Relaxed structures from a DFT study of EtCOOH adsorbed on bare Cu2O(111)

They can include metastable forms and reference structures, such as a clean host or a free molecule. Learned potentials proposed many of the starting structures, and made any amorphous part.

A slab (C3Cu64H6O34), relaxed in r2SCAN+rVV10 with the first 48 atoms held:
107
Lattice="11.9648 0 0 -5.9824 10.3618 0 0 0 30" pbc="T T F"
O 3.5 1.739 5
O 9.482 1.739 5
O 0.509 6.92 5
O 6.491 6.92 5
Cu -1.04 2.603 5.627
Cu 4.942 2.603 5.627
Cu -4.031 7.784 5.627
Cu 1.951 7.784 5.627
Cu 3.378 0.077 5.687
Cu 9.361 0.077 5.687
Cu 2.124 2.662 5.716
Cu 8.107 2.662 5.716
Cu 0.387 5.258 5.687
Cu 6.369 5.258 5.687
Cu -0.867 7.843 5.716
Cu 5.116 7.843 5.716
O 0.505 3.472 6.111
O 6.487 3.472 6.111
O -2.486 8.653 6.111
O 3.496 8.653 6.111
Cu -2.011 4.684 6.224
Cu 3.971 4.684 6.224
Cu -5.002 9.865 6.224
Cu 0.98 9.865 6.224
O -0.15 0.395 7.472
O 5.833 0.395 7.472
O -3.141 5.576 7.472
O 2.841 5.576 7.472
Cu 0.05 3.676 7.914
Cu 6.032 3.676 7.914
Cu -2.941 8.857 7.914
Cu 3.041 8.857 7.914
Cu 1.334 1.229 8.211
Cu 4.325 1.218 8.158
Cu 7.316 1.229 8.211
Cu 10.307 1.218 8.158
Cu -1.658 6.41 8.211
Cu 1.334 6.399 8.158
Cu 4.325 6.41 8.211
Cu 7.316 6.399 8.158
Cu 2.772 3.872 8.253
Cu 8.754 3.872 8.253
Cu -0.219 9.053 8.253
Cu 5.763 9.053 8.253
O 2.842 2.11 8.836
O 8.824 2.11 8.836
O -0.149 7.291 8.836
O 5.833 7.291 8.836
O 5.708 3.917 9.732
O -3.245 8.915 9.747
O 2.667 9.099 9.718
O -0.161 3.698 9.758
Cu 1.283 4.716 10.325
Cu 7.306 4.672 10.311
Cu -1.763 9.905 10.28
Cu -0.191 1.979 10.438
Cu 5.689 2.21 10.445
Cu 4.227 4.814 10.383
Cu -3.15 7.181 10.394
Cu 2.691 7.396 10.443
Cu 4.197 9.856 10.443
Cu 1.201 10.011 10.39
Cu -1.647 4.527 10.463
Cu -4.728 9.755 10.462
Cu 2.835 1.845 10.657
Cu 8.637 2.135 10.659
Cu -0.207 7.022 10.666
Cu 5.625 7.307 10.665
O 5.659 0.474 11.044
O 11.728 0.262 11.13
O -3.116 5.449 11.05
O 2.722 5.661 11.052
O 2.922 1.497 12.48
O 8.47 2.225 12.492
Cu 2.533 4.486 12.513
O -0.206 6.665 12.499
O 5.412 7.349 12.505
Cu -0.584 9.6 12.455
Cu 7.783 5.553 12.606
Cu 10.222 2.753 12.737
Cu 8.409 0.398 12.792
Cu 3.856 8.295 12.795
Cu 1.381 2.397 12.918
Cu 4.192 2.764 12.905
Cu 6.941 3.188 12.871
Cu -0.017 4.879 12.912
Cu 1.095 7.922 12.874
Cu 7.126 7.892 12.918
Cu -3.071 10.054 12.885
Cu 11.506 0.272 12.954
Cu 5.405 5.56 12.96
Cu -1.76 7.562 12.96
O 2.353 9.074 13.431
O -0.142 3.171 13.553
O 5.427 3.876 13.59
O -3.237 8.391 13.575
O 11.4 0.1 14.79
H -0.334 2.55 14.864
C 11.34 0.829 15.797
O -0.5 2.116 15.802
H 3.976 8.865 16.475
H 5.698 8.541 16.643
C 11.11 0.207 17.141
C 4.856 9.076 17.083
H 10.29 0.757 17.61
H 0.028 0.438 17.747
H 4.687 8.684 18.086

A slab (C3Cu64H6O34), relaxed in r2SCAN+rVV10 with the first 48 atoms held:
107
Lattice="11.9648 0 0 -5.9824 10.3618 0 0 0 30" pbc="T T F"
O 3.5 1.739 5
O 9.482 1.739 5
O 0.509 6.92 5
O 6.491 6.92 5
Cu -1.04 2.603 5.627
Cu 4.942 2.603 5.627
Cu -4.031 7.784 5.627
Cu 1.951 7.784 5.627
Cu 3.378 0.077 5.687
Cu 9.361 0.077 5.687
Cu 2.124 2.662 5.716
Cu 8.107 2.662 5.716
Cu 0.387 5.258 5.687
Cu 6.369 5.258 5.687
Cu -0.867 7.843 5.716
Cu 5.116 7.843 5.716
O 0.505 3.472 6.111
O 6.487 3.472 6.111
O -2.486 8.653 6.111
O 3.496 8.653 6.111
Cu -2.011 4.684 6.224
Cu 3.971 4.684 6.224
Cu -5.002 9.865 6.224
Cu 0.98 9.865 6.224
O -0.15 0.395 7.472
O 5.833 0.395 7.472
O -3.141 5.576 7.472
O 2.841 5.576 7.472
Cu 0.05 3.676 7.914
Cu 6.032 3.676 7.914
Cu -2.941 8.857 7.914
Cu 3.041 8.857 7.914
Cu 1.334 1.229 8.211
Cu 4.325 1.218 8.158
Cu 7.316 1.229 8.211
Cu 10.307 1.218 8.158
Cu -1.658 6.41 8.211
Cu 1.334 6.399 8.158
Cu 4.325 6.41 8.211
Cu 7.316 6.399 8.158
Cu 2.772 3.872 8.253
Cu 8.754 3.872 8.253
Cu -0.219 9.053 8.253
Cu 5.763 9.053 8.253
O 2.842 2.11 8.836
O 8.824 2.11 8.836
O -0.149 7.291 8.836
O 5.833 7.291 8.836
O 5.753 3.753 9.749
O -0.173 3.904 9.744
O -3.305 8.872 9.734
O 2.765 9.076 9.741
Cu 4.28 4.744 10.288
Cu -4.723 9.915 10.312
Cu 1.189 9.871 10.324
Cu 5.696 2.018 10.399
Cu -0.168 2.187 10.436
Cu 1.314 4.796 10.398
Cu -1.816 9.718 10.437
Cu 4.272 9.956 10.367
Cu 7.259 4.562 10.467
Cu -1.694 4.679 10.457
Cu -3.254 7.164 10.462
Cu 2.82 7.367 10.451
Cu 2.767 1.863 10.666
Cu 8.89 2.052 10.667
Cu 5.783 7 10.661
Cu -0.116 7.351 10.664
O -0.21 0.453 11.042
O 5.626 0.291 11.055
O 2.822 5.634 11.069
O 8.736 5.441 11.162
Cu 5.983 9.565 12.447
O 2.68 1.549 12.501
O 9.018 1.986 12.508
Cu 3.166 4.417 12.473
O 5.686 6.59 12.479
O -0.046 7.424 12.501
Cu 6.639 0.219 12.657
Cu -1.419 3.005 12.686
Cu -0.008 5.589 12.709
Cu -1.784 7.953 12.831
Cu 9.047 0.195 12.949
Cu 7.323 2.576 12.929
Cu 1.371 2.785 12.879
Cu 5.638 4.8 12.922
Cu 4.363 7.808 12.898
Cu 1.541 8.269 12.899
Cu -3.471 10.11 12.89
Cu 4.258 2.369 12.997
Cu -2.784 5.305 12.951
Cu 7.175 7.557 12.978
O 0.027 3.891 13.412
O 5.758 3.138 13.623
O -3.357 8.446 13.579
O 3.095 8.876 13.593
H -0.49 4.154 14.724
O -2.743 5.202 14.798
O -0.854 4.352 15.698
C -2.025 4.891 15.767
H 7.324 5.244 16.716
H -3.832 6.807 16.696
C -2.525 5.147 17.158
C 8.092 5.844 17.205
H 9.415 4.177 17.666
H -1.749 5.72 17.673
H 7.79 6.012 18.239

A slab (C3Cu64H6O34), relaxed in r2SCAN+rVV10 with the first 48 atoms held:
107
Lattice="11.9648 0 0 -5.9824 10.3618 0 0 0 30" pbc="T T F"
O 3.5 1.739 5
O 9.482 1.739 5
O 0.509 6.92 5
O 6.491 6.92 5
Cu -1.04 2.603 5.627
Cu 4.942 2.603 5.627
Cu -4.031 7.784 5.627
Cu 1.951 7.784 5.627
Cu 3.378 0.077 5.687
Cu 9.361 0.077 5.687
Cu 2.124 2.662 5.716
Cu 8.107 2.662 5.716
Cu 0.387 5.258 5.687
Cu 6.369 5.258 5.687
Cu -0.867 7.843 5.716
Cu 5.116 7.843 5.716
O 0.505 3.472 6.111
O 6.487 3.472 6.111
O -2.486 8.653 6.111
O 3.496 8.653 6.111
Cu -2.011 4.684 6.224
Cu 3.971 4.684 6.224
Cu -5.002 9.865 6.224
Cu 0.98 9.865 6.224
O -0.15 0.395 7.472
O 5.833 0.395 7.472
O -3.141 5.576 7.472
O 2.841 5.576 7.472
Cu 0.05 3.676 7.914
Cu 6.032 3.676 7.914
Cu -2.941 8.857 7.914
Cu 3.041 8.857 7.914
Cu 1.334 1.229 8.211
Cu 4.325 1.218 8.158
Cu 7.316 1.229 8.211
Cu 10.307 1.218 8.158
Cu -1.658 6.41 8.211
Cu 1.334 6.399 8.158
Cu 4.325 6.41 8.211
Cu 7.316 6.399 8.158
Cu 2.772 3.872 8.253
Cu 8.754 3.872 8.253
Cu -0.219 9.053 8.253
Cu 5.763 9.053 8.253
O 2.842 2.11 8.836
O 8.824 2.11 8.836
O -0.149 7.291 8.836
O 5.833 7.291 8.836
O 5.753 3.753 9.749
O -0.174 3.903 9.744
O -3.305 8.872 9.733
O 2.764 9.074 9.741
Cu 4.279 4.743 10.288
Cu -4.724 9.914 10.312
Cu 1.188 9.87 10.324
Cu 5.696 2.018 10.399
Cu -0.169 2.186 10.436
Cu 1.313 4.795 10.399
Cu -1.817 9.718 10.437
Cu 4.271 9.955 10.367
Cu 7.259 4.562 10.466
Cu -1.694 4.678 10.457
Cu -3.254 7.164 10.462
Cu 2.819 7.365 10.451
Cu 2.765 1.863 10.666
Cu 8.888 2.049 10.667
Cu 5.782 6.998 10.661
Cu -0.118 7.348 10.664
O -0.212 0.452 11.042
O 5.625 0.29 11.055
O 2.82 5.633 11.069
O 8.735 5.441 11.162
Cu 5.98 9.56 12.444
O 2.676 1.548 12.501
O 9.015 1.981 12.507
Cu 3.164 4.413 12.472
O 5.683 6.586 12.479
O -0.05 7.419 12.501
Cu 6.635 0.213 12.658
Cu -1.421 3.001 12.683
Cu -0.014 5.585 12.714
Cu -1.788 7.948 12.833
Cu 9.044 0.189 12.948
Cu 7.321 2.572 12.93
Cu 1.367 2.783 12.88
Cu 5.636 4.796 12.923
Cu 4.36 7.803 12.897
Cu 1.538 8.264 12.9
Cu -3.474 10.108 12.889
Cu 4.255 2.365 12.998
Cu -2.792 5.295 12.952
Cu 7.172 7.554 12.977
O 0.022 3.887 13.416
O 5.756 3.134 13.624
O -3.361 8.444 13.578
O 3.092 8.87 13.593
H -0.505 4.136 14.727
O -2.766 5.169 14.798
O -0.881 4.313 15.7
C -2.057 4.841 15.768
H 7.272 5.044 16.711
H 7.995 6.648 16.704
C -2.576 5.059 17.159
C 8.005 5.681 17.207
H 9.419 4.088 17.663
H -1.834 5.673 17.677
H 7.692 5.825 18.24

A slab (C3Cu64H6O34), relaxed in r2SCAN+rVV10 with the first 48 atoms held:
107
Lattice="11.9648 0 0 -5.9824 10.3618 0 0 0 30" pbc="T T F"
O 3.5 1.739 5
O 9.482 1.739 5
O 0.509 6.92 5
O 6.491 6.92 5
Cu -1.04 2.603 5.627
Cu 4.942 2.603 5.627
Cu -4.031 7.784 5.627
Cu 1.951 7.784 5.627
Cu 3.378 0.077 5.687
Cu 9.361 0.077 5.687
Cu 2.124 2.662 5.716
Cu 8.107 2.662 5.716
Cu 0.387 5.258 5.687
Cu 6.369 5.258 5.687
Cu -0.867 7.843 5.716
Cu 5.116 7.843 5.716
O 0.505 3.472 6.111
O 6.487 3.472 6.111
O -2.486 8.653 6.111
O 3.496 8.653 6.111
Cu -2.011 4.684 6.224
Cu 3.971 4.684 6.224
Cu -5.002 9.865 6.224
Cu 0.98 9.865 6.224
O -0.15 0.395 7.472
O 5.833 0.395 7.472
O -3.141 5.576 7.472
O 2.841 5.576 7.472
Cu 0.05 3.676 7.914
Cu 6.032 3.676 7.914
Cu -2.941 8.857 7.914
Cu 3.041 8.857 7.914
Cu 1.334 1.229 8.211
Cu 4.325 1.218 8.158
Cu 7.316 1.229 8.211
Cu 10.307 1.218 8.158
Cu -1.658 6.41 8.211
Cu 1.334 6.399 8.158
Cu 4.325 6.41 8.211
Cu 7.316 6.399 8.158
Cu 2.772 3.872 8.253
Cu 8.754 3.872 8.253
Cu -0.219 9.053 8.253
Cu 5.763 9.053 8.253
O 2.842 2.11 8.836
O 8.824 2.11 8.836
O -0.149 7.291 8.836
O 5.833 7.291 8.836
O 5.703 3.917 9.731
O -3.247 8.915 9.747
O 2.673 9.104 9.719
O -0.162 3.693 9.758
Cu 1.279 4.715 10.322
Cu 7.302 4.673 10.308
Cu -1.765 9.904 10.279
Cu -0.191 1.975 10.443
Cu 5.685 2.21 10.444
Cu 4.222 4.816 10.382
Cu -3.151 7.18 10.393
Cu 2.691 7.4 10.442
Cu 4.203 9.859 10.45
Cu 1.202 10.012 10.389
Cu -1.648 4.523 10.464
Cu -4.728 9.754 10.468
Cu 2.831 1.847 10.658
Cu 8.628 2.137 10.657
Cu -0.211 7.024 10.664
Cu 5.621 7.309 10.665
O 5.657 0.473 11.04
O -3.118 5.448 11.047
O 2.716 5.663 11.05
O 11.732 0.26 11.147
O 2.916 1.5 12.483
O 8.461 2.233 12.49
Cu 2.526 4.485 12.509
O -0.211 6.673 12.498
O 5.402 7.354 12.504
Cu -0.593 9.611 12.46
Cu 7.774 5.56 12.599
Cu 10.218 2.768 12.702
Cu 8.395 0.407 12.787
Cu 3.847 8.302 12.792
Cu 1.377 2.398 12.929
Cu 4.186 2.767 12.907
Cu 6.932 3.195 12.87
Cu -0.023 4.887 12.904
Cu 1.088 7.93 12.874
Cu 7.117 7.898 12.914
Cu -3.078 10.058 12.888
Cu 11.491 0.277 12.969
Cu 5.396 5.565 12.959
Cu -1.766 7.568 12.956
O 2.345 9.083 13.431
O -0.149 3.178 13.541
O 5.42 3.881 13.592
O -3.245 8.393 13.57
O 11.281 0.133 14.8
H -0.469 2.583 14.837
C 11.009 0.897 15.749
O -0.801 2.18 15.744
H 2.755 9.807 15.854
H 8.394 1.056 16.502
C 8.888 0.106 16.709
C 10.386 0.319 16.978
H 4.884 9.725 17.187
H 2.432 10.022 17.584
H 10.54 0.997 17.817

A slab (C3Cu64H6O34), relaxed in r2SCAN+rVV10 with the first 48 atoms held:
107
Lattice="11.9648 0 0 -5.9824 10.3618 0 0 0 30" pbc="T T F"
O 3.5 1.739 5
O 9.482 1.739 5
O 0.509 6.92 5
O 6.491 6.92 5
Cu -1.04 2.603 5.627
Cu 4.942 2.603 5.627
Cu -4.031 7.784 5.627
Cu 1.951 7.784 5.627
Cu 3.378 0.077 5.687
Cu 9.361 0.077 5.687
Cu 2.124 2.662 5.716
Cu 8.107 2.662 5.716
Cu 0.387 5.258 5.687
Cu 6.369 5.258 5.687
Cu -0.867 7.843 5.716
Cu 5.116 7.843 5.716
O 0.505 3.472 6.111
O 6.487 3.472 6.111
O -2.486 8.653 6.111
O 3.496 8.653 6.111
Cu -2.011 4.684 6.224
Cu 3.971 4.684 6.224
Cu -5.002 9.865 6.224
Cu 0.98 9.865 6.224
O -0.15 0.395 7.472
O 5.833 0.395 7.472
O -3.141 5.576 7.472
O 2.841 5.576 7.472
Cu 0.05 3.676 7.914
Cu 6.032 3.676 7.914
Cu -2.941 8.857 7.914
Cu 3.041 8.857 7.914
Cu 1.334 1.229 8.211
Cu 4.325 1.218 8.158
Cu 7.316 1.229 8.211
Cu 10.307 1.218 8.158
Cu -1.658 6.41 8.211
Cu 1.334 6.399 8.158
Cu 4.325 6.41 8.211
Cu 7.316 6.399 8.158
Cu 2.772 3.872 8.253
Cu 8.754 3.872 8.253
Cu -0.219 9.053 8.253
Cu 5.763 9.053 8.253
O 2.842 2.11 8.836
O 8.824 2.11 8.836
O -0.149 7.291 8.836
O 5.833 7.291 8.836
O -0.221 3.745 9.746
O 5.647 3.99 9.71
O 2.63 9.073 9.719
O -3.182 8.973 9.752
Cu 7.248 4.719 10.302
Cu 4.232 9.844 10.266
Cu -1.72 9.978 10.312
Cu -0.163 2.007 10.386
Cu -1.694 4.613 10.45
Cu 4.152 4.815 10.421
Cu -3.148 7.232 10.38
Cu -4.683 9.8 10.445
Cu 1.186 10.024 10.391
Cu 5.625 2.302 10.456
Cu 1.217 4.679 10.454
Cu 2.628 7.375 10.453
Cu 2.731 1.976 10.66
Cu 8.546 2.244 10.663
Cu -0.273 7.135 10.665
Cu 5.579 7.463 10.654
O 11.736 0.27 11.029
O 8.775 5.503 11.041
O 5.699 0.572 11.062
O 2.654 5.651 11.126
Cu 10.522 0.693 12.419
O 2.696 1.842 12.497
O 8.186 2.488 12.484
Cu 7.634 5.942 12.475
O -0.377 6.998 12.509
O 5.264 7.766 12.466
Cu -0.753 9.963 12.615
Cu 4.039 3.096 12.71
Cu 1.082 2.702 12.788
Cu -0.333 5.177 12.8
Cu 2.761 0.037 12.874
Cu 8.179 0.694 12.948
Cu 9.924 2.982 12.873
Cu 6.727 3.537 12.896
Cu 2.52 5.427 12.943
Cu 5.267 5.986 12.928
Cu 0.947 8.219 12.909
Cu 6.995 8.237 12.895
Cu 3.699 8.667 12.864
Cu -1.93 7.89 12.953
O -0.412 3.485 13.433
O 5.187 4.277 13.55
O -3.386 8.741 13.582
O 2.179 9.362 13.558
O 2.273 5.334 14.771
H 4.509 4.328 14.857
O 4 4.28 15.767
C 2.808 4.784 15.751
H 0.084 4.457 16.16
H 0.487 6.111 16.61
C 0.587 5.068 16.912
C 2.049 4.674 17.037
H 2.168 3.645 17.387
H 2.576 5.292 17.772
H 0.078 4.936 17.866

A slab (C3Cu64H6O34), relaxed in r2SCAN+rVV10 with the first 48 atoms held:
107
Lattice="11.9648 0 0 -5.9824 10.3618 0 0 0 30" pbc="T T F"
O 3.5 1.739 5
O 9.482 1.739 5
O 0.509 6.92 5
O 6.491 6.92 5
Cu -1.04 2.603 5.627
Cu 4.942 2.603 5.627
Cu -4.031 7.784 5.627
Cu 1.951 7.784 5.627
Cu 3.378 0.077 5.687
Cu 9.361 0.077 5.687
Cu 2.124 2.662 5.716
Cu 8.107 2.662 5.716
Cu 0.387 5.258 5.687
Cu 6.369 5.258 5.687
Cu -0.867 7.843 5.716
Cu 5.116 7.843 5.716
O 0.505 3.472 6.111
O 6.487 3.472 6.111
O -2.486 8.653 6.111
O 3.496 8.653 6.111
Cu -2.011 4.684 6.224
Cu 3.971 4.684 6.224
Cu -5.002 9.865 6.224
Cu 0.98 9.865 6.224
O -0.15 0.395 7.472
O 5.833 0.395 7.472
O -3.141 5.576 7.472
O 2.841 5.576 7.472
Cu 0.05 3.676 7.914
Cu 6.032 3.676 7.914
Cu -2.941 8.857 7.914
Cu 3.041 8.857 7.914
Cu 1.334 1.229 8.211
Cu 4.325 1.218 8.158
Cu 7.316 1.229 8.211
Cu 10.307 1.218 8.158
Cu -1.658 6.41 8.211
Cu 1.334 6.399 8.158
Cu 4.325 6.41 8.211
Cu 7.316 6.399 8.158
Cu 2.772 3.872 8.253
Cu 8.754 3.872 8.253
Cu -0.219 9.053 8.253
Cu 5.763 9.053 8.253
O 2.842 2.11 8.836
O 8.824 2.11 8.836
O -0.149 7.291 8.836
O 5.833 7.291 8.836
O -0.24 3.761 9.745
O 5.633 3.978 9.707
O -3.2 9.002 9.749
O 2.65 9.05 9.724
Cu 7.243 4.705 10.283
Cu 4.245 9.847 10.259
Cu -1.709 9.976 10.304
Cu -0.189 2.031 10.401
Cu 5.65 2.283 10.441
Cu -1.715 4.641 10.431
Cu 1.204 4.688 10.446
Cu 4.144 4.807 10.445
Cu -3.174 7.258 10.368
Cu -4.702 9.823 10.447
Cu 1.202 9.992 10.392
Cu 2.621 7.353 10.464
Cu 2.785 2.008 10.662
Cu 8.577 2.248 10.666
Cu -0.325 7.218 10.661
Cu 5.532 7.431 10.658
O 8.756 5.527 11.027
O 11.727 0.303 11.053
O 5.725 0.552 11.056
O 2.636 5.636 11.154
Cu 10.48 0.643 12.431
Cu 7.549 5.99 12.407
O 2.746 1.901 12.499
O 8.264 2.494 12.49
O -0.515 7.14 12.497
O 5.138 7.73 12.463
Cu 1.141 2.793 12.704
Cu -0.391 5.309 12.678
Cu -0.865 10.086 12.65
Cu 4.072 3.144 12.829
Cu 2.68 0.107 12.904
Cu 9.989 3.009 12.877
Cu 6.783 3.537 12.867
Cu 2.284 5.338 12.944
Cu -2.081 8.009 12.943
Cu 0.842 8.315 12.922
Cu 6.851 8.265 12.899
Cu 3.609 8.666 12.901
Cu 8.175 0.717 12.985
Cu 5.224 5.956 12.961
O -0.344 3.616 13.409
O 5.285 4.27 13.56
O -3.552 8.819 13.595
O 2.111 9.394 13.608
H 0.136 3.943 14.72
O 2.16 5.383 14.79
O 0.479 4.176 15.694
C 1.523 4.933 15.76
H 4.064 5.593 16.712
H 3.097 7.063 16.68
C 1.97 5.278 17.15
C 3.237 6.113 17.196
H 1.13 5.786 17.633
H 2.082 4.333 17.69
H 3.515 6.32 18.229

A slab (C3Cu64H6O34), relaxed in r2SCAN+rVV10 with the first 48 atoms held:
107
Lattice="11.9648 0 0 -5.9824 10.3618 0 0 0 30" pbc="T T F"
O 3.5 1.739 5
O 9.482 1.739 5
O 0.509 6.92 5
O 6.491 6.92 5
Cu -1.04 2.603 5.627
Cu 4.942 2.603 5.627
Cu -4.031 7.784 5.627
Cu 1.951 7.784 5.627
Cu 3.378 0.077 5.687
Cu 9.361 0.077 5.687
Cu 2.124 2.662 5.716
Cu 8.107 2.662 5.716
Cu 0.387 5.258 5.687
Cu 6.369 5.258 5.687
Cu -0.867 7.843 5.716
Cu 5.116 7.843 5.716
O 0.505 3.472 6.111
O 6.487 3.472 6.111
O -2.486 8.653 6.111
O 3.496 8.653 6.111
Cu -2.011 4.684 6.224
Cu 3.971 4.684 6.224
Cu -5.002 9.865 6.224
Cu 0.98 9.865 6.224
O -0.15 0.395 7.472
O 5.833 0.395 7.472
O -3.141 5.576 7.472
O 2.841 5.576 7.472
Cu 0.05 3.676 7.914
Cu 6.032 3.676 7.914
Cu -2.941 8.857 7.914
Cu 3.041 8.857 7.914
Cu 1.334 1.229 8.211
Cu 4.325 1.218 8.158
Cu 7.316 1.229 8.211
Cu 10.307 1.218 8.158
Cu -1.658 6.41 8.211
Cu 1.334 6.399 8.158
Cu 4.325 6.41 8.211
Cu 7.316 6.399 8.158
Cu 2.772 3.872 8.253
Cu 8.754 3.872 8.253
Cu -0.219 9.053 8.253
Cu 5.763 9.053 8.253
O 2.842 2.11 8.836
O 8.824 2.11 8.836
O -0.149 7.291 8.836
O 5.833 7.291 8.836
O -0.212 3.75 9.747
O 5.639 3.993 9.708
O 2.63 9.066 9.72
O -3.183 8.972 9.753
Cu 7.243 4.717 10.298
Cu 4.23 9.842 10.264
Cu -1.72 9.977 10.31
Cu -0.161 2.01 10.383
Cu -1.69 4.613 10.447
Cu 4.145 4.818 10.427
Cu -3.148 7.23 10.378
Cu -4.684 9.8 10.444
Cu 1.187 10.021 10.39
Cu 5.622 2.304 10.454
Cu 1.223 4.683 10.465
Cu 2.627 7.372 10.464
Cu 2.732 1.973 10.66
Cu 8.545 2.241 10.662
Cu -0.272 7.135 10.665
Cu 5.58 7.466 10.655
O 11.733 0.273 11.023
O 8.773 5.498 11.035
O 5.7 0.572 11.057
O 2.655 5.653 11.153
Cu 10.522 0.686 12.418
O 2.704 1.838 12.497
O 8.188 2.482 12.483
Cu 7.634 5.949 12.466
O -0.378 6.996 12.509
O 5.265 7.773 12.466
Cu -0.749 9.962 12.611
Cu 4.046 3.095 12.692
Cu 1.088 2.697 12.779
Cu -0.33 5.175 12.794
Cu 2.765 0.035 12.877
Cu 8.179 0.689 12.949
Cu 9.926 2.977 12.865
Cu 6.731 3.537 12.884
Cu 5.268 5.994 12.926
Cu 0.947 8.216 12.911
Cu 6.996 8.241 12.899
Cu 3.698 8.667 12.869
Cu 2.519 5.428 12.973
Cu -1.93 7.89 12.953
O -0.408 3.479 13.42
O 5.192 4.281 13.534
O -3.385 8.739 13.586
O 2.177 9.358 13.563
H 4.515 4.282 14.83
O 2.277 5.302 14.803
O 3.998 4.176 15.734
C 2.803 4.671 15.742
H 0.445 3.361 15.813
H 1.701 2.287 16.451
C 1.095 3.168 16.669
C 1.989 4.384 16.961
H 1.371 5.256 17.174
H 0.475 2.947 17.537
H 2.65 4.188 17.803

A slab (C3Cu64H6O34), relaxed in r2SCAN+rVV10 with the first 48 atoms held:
107
Lattice="11.9648 0 0 -5.9824 10.3618 0 0 0 30" pbc="T T F"
O 3.5 1.739 5
O 9.482 1.739 5
O 0.509 6.92 5
O 6.491 6.92 5
Cu -1.04 2.603 5.627
Cu 4.942 2.603 5.627
Cu -4.031 7.784 5.627
Cu 1.951 7.784 5.627
Cu 3.378 0.077 5.687
Cu 9.361 0.077 5.687
Cu 2.124 2.662 5.716
Cu 8.107 2.662 5.716
Cu 0.387 5.258 5.687
Cu 6.369 5.258 5.687
Cu -0.867 7.843 5.716
Cu 5.116 7.843 5.716
O 0.505 3.472 6.111
O 6.487 3.472 6.111
O -2.486 8.653 6.111
O 3.496 8.653 6.111
Cu -2.011 4.684 6.224
Cu 3.971 4.684 6.224
Cu -5.002 9.865 6.224
Cu 0.98 9.865 6.224
O -0.15 0.395 7.472
O 5.833 0.395 7.472
O -3.141 5.576 7.472
O 2.841 5.576 7.472
Cu 0.05 3.676 7.914
Cu 6.032 3.676 7.914
Cu -2.941 8.857 7.914
Cu 3.041 8.857 7.914
Cu 1.334 1.229 8.211
Cu 4.325 1.218 8.158
Cu 7.316 1.229 8.211
Cu 10.307 1.218 8.158
Cu -1.658 6.41 8.211
Cu 1.334 6.399 8.158
Cu 4.325 6.41 8.211
Cu 7.316 6.399 8.158
Cu 2.772 3.872 8.253
Cu 8.754 3.872 8.253
Cu -0.219 9.053 8.253
Cu 5.763 9.053 8.253
O 2.842 2.11 8.836
O 8.824 2.11 8.836
O -0.149 7.291 8.836
O 5.833 7.291 8.836
O 5.719 3.891 9.736
O -3.253 8.943 9.744
O 2.671 9.081 9.723
O -0.182 3.692 9.753
Cu 1.263 4.721 10.304
Cu 7.307 4.685 10.304
Cu -1.757 9.916 10.272
Cu 4.23 4.784 10.376
Cu -3.169 7.21 10.393
Cu 2.699 7.37 10.427
Cu 4.2 9.848 10.438
Cu 1.206 9.984 10.402
Cu -0.202 1.979 10.466
Cu 5.693 2.185 10.451
Cu -1.653 4.556 10.454
Cu -4.747 9.758 10.47
Cu 2.776 1.826 10.662
Cu 8.686 2.172 10.659
Cu -0.192 7.05 10.668
Cu 5.659 7.224 10.662
O -3.122 5.483 11.048
O 2.725 5.638 11.039
O 5.677 0.453 11.067
O 11.712 0.254 11.158
O 2.81 1.418 12.482
O 8.538 2.251 12.493
Cu 2.517 4.396 12.451
O -0.171 6.742 12.504
O 5.449 7.168 12.497
Cu -0.661 9.607 12.475
Cu 7.82 5.407 12.641
Cu 8.5 0.416 12.707
Cu 3.926 8.191 12.678
Cu 10.276 2.78 12.832
Cu 11.275 0.128 12.948
Cu 4.132 2.634 12.908
Cu 6.952 3.093 12.897
Cu 0 4.941 12.889
Cu 7.141 7.764 12.926
Cu 1.139 7.978 12.884
Cu -3.131 9.988 12.92
Cu 1.32 2.386 12.972
Cu 5.42 5.379 12.951
Cu -1.752 7.558 12.992
O 2.487 9.082 13.414
O -0.113 3.275 13.573
O 5.402 3.701 13.602
O -3.256 8.324 13.615
H 3.004 9.34 14.723
O 11.235 0.037 14.796
O 3.368 9.54 15.697
C 4.535 10.089 15.765
H 1.157 0.194 16.708
H 0.274 1.715 16.691
C 0.363 0.755 17.2
C 5.033 10.355 17.155
H 10.215 0.519 17.684
H 5.111 9.381 17.651
H 0.659 0.937 18.233
